Relaxed structures from a DFT study of these cases:
- W on Ga's site with added H near the interface of amorphous HfO2 on amorphous InGa3Zn2O8
- W on Ga's site near the interface of amorphous HfO2 on amorphous InGa3Zn2O8

They can include metastable forms and reference structures, such as a clean host or a free molecule. Learned potentials proposed many of the starting structures, and made any amorphous part.

A periodic cell (Ga29HHf40In10O160WZn20, charge +3, net moment 1 μB), relaxed in r2SCAN:
261
Lattice="11 0 0 0 11 0 0 0 25.96" pbc="T T T"
Ga 0.873 4.928 0.164
O 0.609 1.433 0.48
Ga 1.824 9.398 0.553
O 4.373 10.955 0.642
O 4.531 5.753 0.747
O 0.556 8.083 0.81
Zn 4.832 1.86 0.932
O 10.277 5.876 0.947
O 3.45 8.471 0.907
In 9.697 2.442 1.052
O 7.713 9.956 1.343
O 1.841 5.604 1.64
O 7.219 5.863 1.72
Zn 7.298 0.842 1.755
Zn 7.124 7.964 1.775
In 9.797 9.839 1.864
O 1.025 10.385 1.943
Zn 5.717 4.58 2.022
O 3.207 1.975 2.09
O 6.224 2.632 2.125
Ga 4.542 9.777 2.096
Ga 1.423 1.325 2.187
Zn 2.691 3.856 2.278
Ga 0.485 6.826 2.277
O 9.094 7.798 2.348
In 3.468 6.814 2.439
O 9.347 0.89 2.497
O 8.93 3.697 2.531
Ga 8.946 5.571 2.532
O 0.838 3.148 2.599
O 5.288 8.09 2.814
O 5.805 0.068 3.01
O 1.691 7.877 3.204
O 4.132 4.777 3.292
O 3.359 10.187 3.46
Zn 7.544 2.918 3.583
O 10.63 5.793 3.574
Zn 4.097 1.046 3.656
Ga 1.512 9.694 3.719
O 1.168 0.74 4.069
Ga 0.354 4.164 4.077
O 10.298 9.659 4.051
O 8.204 6.022 4.286
In 10.082 0.826 4.528
In 9.069 7.933 4.492
Ga 6.756 10.626 4.499
O 3.623 6.903 4.712
Ga 5.502 7.827 4.668
O 7.117 8.86 4.725
O 8.044 0.911 5.02
O 10.338 2.976 5.094
O 6.638 3.533 5.107
Ga 3.626 5.02 5.083
O 3.657 2.042 5.189
O 1.791 4.697 5.198
Ga 7.272 5.16 5.568
O 1.658 9.358 5.594
O 5.897 6.353 5.695
Ga 2.783 7.992 5.935
O 5.835 0.236 5.986
In 1.94 1.189 5.979
Zn 5.119 2.785 6.142
O 4.575 8.66 6.288
O 9.767 7.81 6.458
O 10.835 0.312 6.602
Zn 10.992 9.288 6.598
Ga 7.445 1.02 6.815
O 4.105 4.438 6.808
Ga 10.482 3.274 6.895
Zn 1.614 5.216 7.124
Ga 4.72 10.321 7.101
O 1.201 2.657 7.307
O 8.063 5.138 7.269
O 3.026 0.012 7.395
O 10.709 5.012 7.443
O 2.08 7.157 7.413
Zn 5.592 7.218 7.361
Ga 9.413 6.39 7.544
O 6.351 2.28 7.603
O 9.148 2.258 7.701
O 8.298 10.692 7.854
Ga 9.939 0.517 8.26
O 7.232 7.616 8.319
O 5.734 10.38 8.621
In 7.713 3.578 8.685
Ga 4.288 4.521 8.708
O 0.334 9.7 8.652
O 4.499 6.514 8.81
Ga 2.163 10.136 8.792
Zn 1.964 2.193 8.936
Ga 7.367 9.368 8.902
Zn 5.531 1.407 9.233
O 3.879 2.718 9.209
O 2.391 5.197 9.229
Ga 2.743 7.181 9.194
H 10.893 6.378 9.338
O 10.08 6.906 9.284
O 3.455 8.97 9.365
O 6.046 4.557 9.569
O 2.11 0.465 10.017
O 9.994 0.866 10.108
O 7.26 1.997 10.111
In 6.25 6.631 10.069
Ga 10.637 8.628 10.057
O 8.849 9.287 10.218
O 1.342 7.646 10.471
O 8.793 4.323 10.591
O 6.321 8.818 10.578
Ga 4.691 9.769 10.64
O 1.215 2.722 10.688
Ga 1.81 4.473 10.811
O 4.927 0.573 10.885
Ga 8.37 0.839 11.023
Zn 0.625 0.235 11.163
O 8.034 6.861 11.223
In 3.394 1.885 11.278
Zn 7.18 3.333 11.595
O 0.234 4.867 11.642
O 3.322 3.964 11.74
W 9.333 5.693 11.756
O 5.113 6.548 11.807
Ga 7.81 8.843 11.773
O 0.061 9.402 11.865
In 10.495 2.806 12.129
O 4.157 9.105 12.281
O 7.688 10.675 12.298
Ga 1.225 7.928 12.37
O 8.478 2.051 12.494
Ga 4.588 4.993 12.489
O 10.405 6.969 12.665
O 0.092 0.967 12.869
O 6.001 3.881 12.905
O 2.898 0.876 12.966
O 2.099 6.336 12.957
Zn 5.535 7.955 13.108
O 9.461 4.514 13.293
O 7.473 8.144 13.443
Zn 10.206 10.275 13.474
Zn 3.415 10.083 13.656
O 0.91 3.313 13.781
Hf 0.536 5.256 13.808
Hf 7.372 0.843 14.111
O 1.883 8.565 14.117
O 4.288 5.304 14.341
Hf 1.629 1.407 14.399
Zn 8.351 6.929 14.657
Hf 3.114 6.963 14.761
O 8.787 10.675 14.829
O 5.768 2.028 14.868
O 4.825 8.027 14.932
Hf 5.676 4.029 15.027
O 0.336 10.69 15.058
O 7.345 5.133 15.24
O 5.997 10.61 15.164
O 8.572 2.234 15.251
O 10.132 5.913 15.307
O 1.733 5.558 15.417
O 2.948 10.779 15.421
O 3.075 2.442 15.551
Hf 9.086 4.154 15.771
O 0.533 1.897 16.079
Hf 9.855 0.846 16.191
Hf 4.571 0.899 16.203
O 7.792 7.706 16.338
Hf 1.374 9.44 16.261
Hf 6.081 8.924 16.4
O 2.55 7.709 16.622
O 10.831 8.06 16.736
O 10.908 4.124 16.945
O 5.49 4.11 17.023
Hf 0.633 6.186 17.041
Hf 1.855 3.011 17.197
O 5.962 1.294 17.632
O 8.391 4.447 17.555
O 5.357 7.334 17.595
O 4.712 9.912 17.556
O 10.097 10.403 17.581
Hf 6.769 5.813 17.84
Hf 9.039 8.531 17.824
O 9.451 1.892 17.927
O 7.384 9.769 17.892
O 2.06 10.157 17.929
O 3.492 1.924 17.955
O 2.111 4.887 18.037
Hf 3.581 8.212 18.446
O 1.014 1.915 18.712
Hf 5.299 2.952 18.797
O 10.697 5.815 18.842
O 8.149 6.929 18.809
Hf 10.071 3.705 18.892
O 1.603 7.622 19.028
Hf 6.48 0.113 19.293
Hf 10.111 0.521 19.316
Hf 2.684 0.565 19.387
O 6.006 4.929 19.407
O 10.073 8.47 19.583
O 3.778 6.563 19.686
O 6.941 2.21 19.8
Hf 1.759 5.728 19.932
O 4.673 1.002 20.012
O 8.775 4.561 20.131
O 3.363 9.537 20.057
O 8.39 10.891 20.149
O 0.791 10.844 20.235
O 4.21 3.498 20.425
O 0.65 4.028 20.357
O 9.844 2.177 20.518
Hf 9.437 6.504 20.465
Hf 0.876 8.827 20.57
O 6.173 9.81 20.922
O 2.382 1.684 21.165
Hf 4.724 5.393 21.17
Hf 7.68 3.309 21.342
O 0.379 6.832 21.29
O 8.096 7.715 21.38
Hf 0.579 2.398 21.564
O 2.644 5.623 21.747
Hf 8.104 9.665 21.842
Hf 4.392 9.097 21.863
Hf 4.244 2.073 22.015
O 6.63 4.934 21.96
O 5.309 7.227 22.025
O 10.271 9.523 21.951
O 2.304 8.477 22.097
O 9.109 5.626 22.406
O 4.237 0.011 22.52
O 6.264 2.182 22.497
O 4.25 4.021 22.893
Hf 7.235 6.687 22.95
O 8.731 2.836 23.001
Hf 1.66 6.812 23.084
O 0.523 3.531 23.184
O 0.425 0.998 23.26
O 7.209 8.734 23.507
O 8.669 10.806 23.504
Hf 10.662 10.213 23.764
Hf 9.656 4.434 23.927
O 3.193 1.776 24.046
O 0.361 8.268 23.973
O 4.262 8.955 24.017
Hf 7.133 2.207 24.412
O 3.122 6.376 24.407
O 0.327 5.846 24.5
O 5.813 5.974 24.479
Hf 3.941 10.903 24.555
O 6.082 0.341 24.662
Hf 1.29 2.203 24.713
O 8.538 6.523 24.681
Hf 4.161 4.498 24.785
O 1.917 10.405 24.991
O 8.067 3.915 25.139
Hf 7.499 9.987 25.171
O 5.452 3.029 25.389
Hf 10.206 7.414 25.393
Hf 4.649 7.489 25.355
O 9.603 9.443 25.508
O 10.704 3.543 25.557
O 2.362 3.849 25.566
Zn 7.231 5.503 25.815
O 8.205 1.252 25.902
O 6.32 8.387 25.956

A periodic cell (Ga29HHf40In10O160WZn20, charge +3, net moment 1 μB), relaxed in r2SCAN:
261
Lattice="11 0 0 0 11 0 0 0 25.96" pbc="T T T"
O 6.258 8.434 -0.001
Ga 0.864 4.919 0.139
O 0.628 1.454 0.503
Ga 1.802 9.43 0.556
O 4.34 10.974 0.652
O 4.508 5.749 0.79
Zn 4.84 1.867 0.943
O 10.28 5.888 0.935
O 0.432 8.205 0.877
O 3.407 8.478 0.917
In 9.717 2.445 1.045
O 7.733 9.963 1.312
O 1.824 5.631 1.61
Zn 7.306 0.842 1.705
O 7.195 5.848 1.712
Zn 7.107 7.97 1.732
In 9.818 9.818 1.816
Zn 5.685 4.584 2.029
O 1.084 10.434 1.972
O 3.229 1.999 2.127
O 6.233 2.653 2.124
Ga 4.519 9.792 2.091
Ga 1.451 1.344 2.205
Zn 2.699 3.885 2.269
Ga 0.487 6.85 2.255
O 9.034 7.78 2.342
O 9.366 0.883 2.468
O 8.968 3.72 2.53
Ga 8.93 5.605 2.503
In 3.452 6.819 2.458
O 0.851 3.17 2.589
O 5.274 8.101 2.799
O 5.802 0.079 2.975
O 1.691 7.889 3.199
O 4.088 4.795 3.356
O 3.385 10.175 3.512
Zn 7.572 2.9 3.553
O 10.621 5.843 3.561
Zn 4.079 1.045 3.7
Ga 1.519 9.705 3.729
Ga 0.285 4.18 4.018
O 10.321 9.65 4.005
O 1.182 0.773 4.11
O 8.23 6.007 4.293
Ga 6.775 10.617 4.436
In 10.095 0.819 4.488
In 9.095 7.929 4.468
Ga 5.505 7.846 4.632
O 3.586 6.93 4.746
O 7.135 8.857 4.718
O 8.053 0.911 4.955
O 10.293 3.01 5.064
O 6.657 3.469 5.108
O 3.599 2.062 5.222
O 1.69 4.782 5.199
Ga 3.554 5.063 5.152
Ga 7.24 5.127 5.501
O 5.89 6.349 5.612
O 1.652 9.371 5.609
O 5.84 0.245 5.914
Ga 2.841 8.076 5.963
In 1.894 1.238 6.058
Zn 5.057 2.859 6.121
O 4.631 8.665 6.282
O 9.843 7.791 6.429
O 10.799 0.307 6.584
Zn 0.004 9.313 6.637
Ga 7.428 1.066 6.729
O 4.127 4.496 6.849
Zn 1.131 5.728 6.779
Ga 10.383 3.372 6.853
Ga 4.744 10.345 7.042
O 7.887 5.163 7.265
Zn 5.754 7.19 7.294
O 3.056 0.004 7.399
O 1 2.626 7.371
O 10.485 5.117 7.452
O 2.106 7.228 7.457
O 6.246 2.235 7.563
O 9.022 2.295 7.582
Ga 9.116 6.566 7.588
O 8.277 10.733 7.805
Ga 9.889 0.634 8.19
O 7.442 7.622 8.217
In 7.556 3.556 8.602
O 5.725 10.288 8.581
O 4.606 6.63 8.715
O 0.395 9.735 8.67
Ga 4.188 4.588 8.785
Ga 7.399 9.389 8.832
Ga 2.186 10.303 8.867
Zn 5.416 1.404 9.136
Zn 1.745 2.684 9.063
O 3.755 2.791 9.187
Ga 2.857 7.206 9.203
O 10.009 7.058 9.322
O 5.979 4.561 9.643
O 3.329 9.019 9.553
O 2.617 5.41 9.76
O 1.953 0.743 9.947
O 9.906 0.926 10.035
O 7.122 2.014 10.077
In 6.171 6.619 10.14
Ga 10.626 8.83 10.089
O 8.831 9.358 10.239
O 8.923 4.018 10.365
O 1.262 7.673 10.54
O 6.375 8.748 10.481
W 9.478 5.75 10.556
H 0.932 6.759 10.56
Ga 4.753 9.741 10.646
O 4.828 0.554 10.735
O 1.074 3.139 10.803
Ga 8.305 0.93 10.994
Zn 0.53 0.49 11.144
In 3.359 1.872 11.207
O 8.025 6.519 11.206
Ga 1.983 4.679 11.489
O 0.022 5.447 11.506
Zn 7.024 3.294 11.557
Ga 7.773 9.017 11.76
O 0.187 9.571 11.825
O 3.598 3.831 11.875
O 5.036 6.612 11.866
In 10.302 3.042 12.184
O 7.511 10.789 12.228
O 4.447 9.251 12.373
O 8.385 2.107 12.464
Ga 4.765 5 12.576
Ga 1.164 8.035 12.576
O 0.014 1.201 12.844
O 2.085 6.287 12.806
O 2.803 0.86 12.923
O 6.311 4.135 13.013
Zn 5.657 7.96 13.199
O 1.224 3.701 13.313
O 7.59 8.124 13.285
O 10.576 7.397 13.363
Zn 10.457 10.375 13.508
Zn 3.52 10.182 13.675
O 9.687 4.29 13.756
Hf 0.278 5.535 13.915
Hf 7.4 0.831 14.144
Hf 1.616 1.892 14.146
O 2.116 8.59 14.095
O 4.336 5.25 14.407
Zn 8.924 7.429 14.541
O 5.73 2.043 14.743
O 8.962 10.697 14.695
Hf 3.214 6.928 14.773
O 4.944 7.952 14.982
Hf 5.784 4.036 15.103
O 0.614 10.855 15.058
O 8.482 2.167 15.325
O 6.152 10.619 15.265
O 1.683 5.657 15.386
O 3.037 2.435 15.496
O 3.326 10.563 15.543
O 7.371 5.093 15.614
O 10.107 5.958 15.611
O 0.371 2.269 15.716
Hf 9.167 4.099 15.851
Hf 9.967 0.878 16.106
O 7.991 7.936 16.128
Hf 4.612 0.983 16.154
Hf 1.57 9.478 16.213
Hf 6.194 8.879 16.459
O 2.726 7.686 16.625
O 0.021 8.112 16.7
O 5.423 3.987 17.06
O 10.984 4.151 17.084
Hf 0.724 6.224 17.13
Hf 1.842 3.026 17.163
O 10.191 10.4 17.474
O 5.977 1.236 17.61
O 5.514 7.209 17.567
O 8.467 4.286 17.731
Hf 9.165 8.518 17.745
Hf 6.874 5.644 17.846
O 3.516 1.893 17.885
O 9.539 1.854 17.867
O 7.526 9.727 17.894
O 4.961 9.752 17.912
O 2.174 10.115 17.922
O 2.216 4.847 18.032
O 1.064 1.81 18.542
Hf 3.713 8.104 18.471
O 8.27 6.874 18.678
Hf 5.29 2.862 18.824
Hf 10.089 3.667 18.935
O 10.777 5.787 18.93
O 1.681 7.528 18.992
Hf 10.094 0.437 19.248
Hf 6.434 10.972 19.222
Hf 2.697 0.532 19.338
O 6.126 4.77 19.462
O 10.16 8.467 19.541
O 3.87 6.476 19.685
O 6.938 2.116 19.794
O 4.648 0.97 19.992
Hf 1.807 5.64 19.955
O 3.287 9.448 20.098
O 8.382 10.83 20.106
O 0.793 10.816 20.184
O 0.756 3.919 20.348
O 8.89 4.559 20.291
O 9.902 2.097 20.446
O 4.188 3.477 20.437
Hf 9.482 6.538 20.473
Hf 0.985 8.801 20.52
O 6.145 9.774 20.911
O 2.375 1.621 21.143
Hf 4.759 5.354 21.206
Hf 7.602 3.305 21.274
O 0.429 6.819 21.286
O 8.057 7.711 21.323
Hf 0.577 2.302 21.56
O 2.684 5.635 21.769
Hf 8.095 9.661 21.797
Hf 4.386 9.078 21.88
O 10.271 9.483 21.928
Hf 4.222 2.043 22.008
O 6.651 4.942 22.013
O 5.293 7.21 22.042
O 2.297 8.482 22.149
O 6.237 2.181 22.496
O 9.152 5.774 22.518
O 4.252 10.997 22.53
O 8.735 2.828 22.892
O 4.249 4 22.904
Hf 7.236 6.724 22.969
Hf 1.652 6.814 23.089
O 0.547 3.49 23.16
O 0.42 0.973 23.269
O 7.14 8.769 23.459
O 8.654 10.802 23.465
Hf 10.644 10.185 23.726
Hf 9.705 4.366 23.825
O 3.195 1.768 24.035
O 0.382 8.267 24.006
O 4.233 8.947 24.037
Hf 7.128 2.23 24.381
O 3.093 6.358 24.441
O 0.301 5.836 24.49
O 5.779 5.978 24.501
Hf 3.947 10.899 24.56
O 6.085 0.359 24.684
Hf 1.301 2.172 24.718
Hf 4.157 4.494 24.783
O 8.42 6.739 24.775
O 8.07 3.975 25.014
O 1.916 10.44 25.001
Hf 7.491 9.973 25.129
O 5.463 3.039 25.396
Hf 10.182 7.406 25.382
Hf 4.614 7.483 25.37
O 10.693 3.536 25.527
O 9.586 9.464 25.466
O 2.358 3.829 25.576
Zn 7.237 5.507 25.799
O 8.215 1.316 25.886

A periodic cell (Ga29HHf40In10O160WZn20, charge +4), relaxed in r2SCAN:
261
Lattice="11 0 0 0 11 0 0 0 25.96" pbc="T T T"
O 6.241 8.443 -0.002
Ga 0.846 4.906 0.146
O 0.603 1.402 0.466
Ga 1.791 9.401 0.533
O 4.312 10.954 0.647
O 4.5 5.739 0.748
Zn 4.821 1.841 0.926
O 10.257 5.859 0.941
O 0.452 8.153 0.868
O 3.398 8.457 0.901
In 9.72 2.437 1.058
O 7.72 9.95 1.317
O 1.801 5.599 1.632
Zn 7.3 0.83 1.701
O 7.194 5.837 1.691
Zn 7.1 7.948 1.71
In 9.814 9.812 1.791
Zn 5.705 4.552 1.964
O 1.066 10.397 1.956
O 3.203 1.971 2.112
O 6.212 2.606 2.124
Ga 4.512 9.753 2.07
Ga 1.429 1.304 2.17
Zn 2.676 3.851 2.231
Ga 0.455 6.824 2.275
O 9.045 7.775 2.31
In 3.433 6.798 2.4
O 9.357 0.859 2.454
O 0.793 3.117 2.515
O 8.91 3.683 2.544
Ga 8.919 5.562 2.487
O 5.261 8.059 2.783
O 5.784 0.041 2.959
O 1.664 7.861 3.209
O 4.143 4.756 3.259
O 3.379 10.139 3.496
Zn 7.513 2.864 3.57
O 10.594 5.781 3.563
Zn 4.075 1.011 3.655
Ga 1.524 9.679 3.716
Ga 0.303 4.125 3.983
O 10.293 9.635 4.012
O 1.173 0.723 4.092
O 8.179 6.028 4.254
In 9.034 7.947 4.42
Ga 6.729 10.557 4.423
In 10.069 0.781 4.458
Ga 5.439 7.78 4.621
O 3.561 6.886 4.68
O 7.065 8.796 4.738
O 8.013 0.85 4.948
O 10.312 2.919 5.013
O 1.8 4.605 5.04
Ga 3.628 5.02 5.026
O 6.608 3.466 5.138
O 3.61 1.998 5.199
Ga 7.226 5.13 5.461
O 5.785 6.242 5.62
O 1.652 9.332 5.612
O 5.814 0.15 5.926
Ga 2.74 7.941 5.938
In 1.899 1.185 6.018
Zn 4.987 2.85 6.122
O 4.538 8.584 6.283
O 9.757 7.825 6.387
O 10.773 0.282 6.574
Zn 10.982 9.289 6.571
Ga 7.384 0.985 6.716
Ga 10.401 3.21 6.802
O 3.853 4.481 6.886
Zn 1.671 5.116 6.929
Ga 4.68 10.267 7.024
O 10.761 4.954 7.246
O 8.053 5.134 7.153
Ga 9.507 6.295 7.286
Zn 5.638 7.157 7.281
O 3.031 0.001 7.408
O 1.081 2.609 7.353
O 2.071 7.042 7.421
O 6.186 2.189 7.518
O 8.997 2.203 7.537
O 8.208 10.669 7.851
Ga 9.852 0.533 8.18
O 7.173 7.576 8.347
In 7.497 3.542 8.451
O 5.62 10.268 8.598
O 0.376 9.742 8.66
O 4.529 6.546 8.75
Ga 7.304 9.338 8.849
Ga 4.165 4.592 8.865
Ga 2.161 10.316 8.87
Zn 5.402 1.346 9.117
Zn 1.721 2.651 9.105
O 9.932 6.79 9.118
O 3.748 2.799 9.229
Ga 2.792 7.181 9.155
O 6.023 4.565 9.634
O 3.254 8.985 9.574
O 9.133 4.057 9.817
O 2.498 5.415 9.791
O 1.968 0.756 9.973
O 9.912 0.794 10.026
O 7.113 2.048 9.995
In 6.177 6.688 10.108
Ga 10.662 8.987 10.176
O 8.855 9.117 10.251
W 9.472 5.668 10.44
H 0.822 6.752 10.495
O 1.081 7.682 10.54
O 6.376 8.847 10.566
Ga 4.703 9.751 10.654
O 4.865 0.566 10.78
O 1.015 3.196 10.82
Ga 8.34 1.077 10.966
Zn 0.568 0.583 11.211
In 3.405 1.888 11.243
O 8.008 6.234 11.208
Zn 6.836 3.348 11.432
Ga 1.98 4.682 11.552
O 10.793 5.441 11.621
O 5.053 6.634 11.839
Ga 7.799 9.12 11.795
O 3.616 3.865 11.86
O 0.245 9.637 11.888
O 7.654 10.905 12.243
O 8.394 2.362 12.294
In 10.336 3.099 12.295
O 4.381 9.253 12.376
Ga 4.759 5.051 12.601
Ga 1.134 8.039 12.604
O 2.013 6.28 12.769
O 2.749 0.871 12.91
O 10.965 1.227 12.892
O 6.258 4.098 13.003
Zn 5.645 7.992 13.181
O 7.589 8.103 13.23
O 1.234 3.727 13.342
O 10.56 7.432 13.428
Zn 10.443 10.396 13.55
Zn 3.482 10.194 13.688
O 9.703 4.302 13.871
Hf 0.257 5.572 13.998
O 2.106 8.581 14.113
Hf 7.37 0.839 14.198
Hf 1.607 1.888 14.198
O 4.336 5.293 14.42
Zn 8.896 7.46 14.558
O 8.948 10.701 14.731
O 5.705 2.053 14.768
Hf 3.227 6.974 14.828
O 4.959 7.989 14.978
Hf 5.784 4.054 15.114
O 0.628 10.903 15.077
O 8.456 2.174 15.327
O 6.159 10.635 15.271
O 1.689 5.692 15.421
O 3.016 2.449 15.522
O 3.314 10.587 15.546
O 7.373 5.096 15.631
O 0.33 2.32 15.723
O 10.099 5.981 15.687
Hf 9.173 4.098 15.912
Hf 9.957 0.897 16.127
O 7.98 7.956 16.138
Hf 4.592 1.003 16.19
Hf 1.549 9.505 16.251
Hf 6.186 8.894 16.49
O 2.741 7.732 16.651
O 0.026 8.133 16.72
O 5.404 4.001 17.062
O 10.986 4.169 17.13
Hf 1.831 3.052 17.198
Hf 0.72 6.247 17.178
O 10.211 10.417 17.48
O 5.977 1.257 17.619
O 5.505 7.232 17.577
O 8.449 4.3 17.774
Hf 9.162 8.532 17.761
O 3.511 1.911 17.904
O 9.526 1.874 17.873
Hf 6.869 5.664 17.86
O 4.953 9.783 17.919
O 7.529 9.75 17.902
O 2.17 10.142 17.942
O 2.219 4.868 18.055
Hf 3.709 8.127 18.503
O 1.054 1.819 18.554
O 8.264 6.893 18.687
Hf 5.289 2.883 18.837
Hf 10.082 3.684 18.973
O 10.767 5.804 18.958
O 1.674 7.542 19.003
Hf 6.438 10.998 19.242
Hf 10.095 0.452 19.259
Hf 2.701 0.548 19.364
O 6.112 4.792 19.466
O 10.155 8.487 19.551
O 3.864 6.501 19.708
O 6.939 2.133 19.802
O 4.653 0.987 20.003
Hf 1.805 5.654 19.983
O 3.282 9.472 20.111
O 8.385 10.848 20.12
O 0.789 10.838 20.204
O 8.885 4.576 20.322
O 4.186 3.489 20.447
O 0.756 3.927 20.358
O 9.897 2.109 20.456
Hf 9.477 6.553 20.497
Hf 0.973 8.82 20.544
O 6.146 9.787 20.915
O 2.38 1.636 21.153
Hf 4.758 5.364 21.223
Hf 7.6 3.308 21.294
O 0.424 6.829 21.298
O 8.053 7.725 21.331
Hf 0.577 2.301 21.568
O 2.682 5.639 21.787
Hf 8.098 9.674 21.809
Hf 4.389 9.086 21.887
O 10.277 9.489 21.939
Hf 4.225 2.056 22.022
O 6.651 4.949 22.019
O 5.293 7.22 22.048
O 2.293 8.486 22.155
O 4.252 0.007 22.532
O 6.239 2.184 22.509
O 9.15 5.789 22.541
O 8.738 2.822 22.901
O 4.25 4.005 22.912
Hf 7.233 6.736 22.976
Hf 1.643 6.819 23.102
O 0.548 3.493 23.163
O 0.424 0.974 23.262
O 7.127 8.784 23.461
O 8.661 10.8 23.481
Hf 10.654 10.187 23.744
Hf 9.706 4.361 23.828
O 3.193 1.772 24.047
O 0.366 8.259 24.009
O 4.224 8.949 24.027
Hf 7.126 2.232 24.396
O 3.081 6.353 24.443
O 0.293 5.83 24.503
O 5.777 5.98 24.484
Hf 3.934 10.896 24.557
O 6.074 0.363 24.699
Hf 1.291 2.171 24.715
Hf 4.142 4.492 24.797
O 8.399 6.769 24.788
O 8.072 3.976 25.018
O 1.901 10.411 24.979
Hf 7.488 9.979 25.134
Hf 4.616 7.48 25.344
O 5.461 3.046 25.415
Hf 10.172 7.399 25.39
O 10.687 3.519 25.528
O 9.595 9.467 25.486
O 2.35 3.82 25.599
Zn 7.231 5.51 25.778
O 8.213 1.309 25.887
